Relaxed crystal structures

HgBiAs (P3m1), relaxed in r2SCAN:
{"group": "P3m1", "cell": {"a": 4.141, "c": 5.899}, "sites": [["Hg", "1a", 0, 0, 0], ["Bi", "1b", "1/3", "2/3", 0.4026], ["As", "1c", "2/3", "1/3", 0.6561]]}

HgBiAs (R3m), no spin, relaxed in r2SCAN+rVV10:
{"group": "R3m", "cell": {"a": 4.018, "c": 18.954}, "sites": [["Hg", "3a", 0, 0, 0], ["Bi", "3a", 0, 0, 0.4705], ["As", "3a", 0, 0, 0.2185]]}
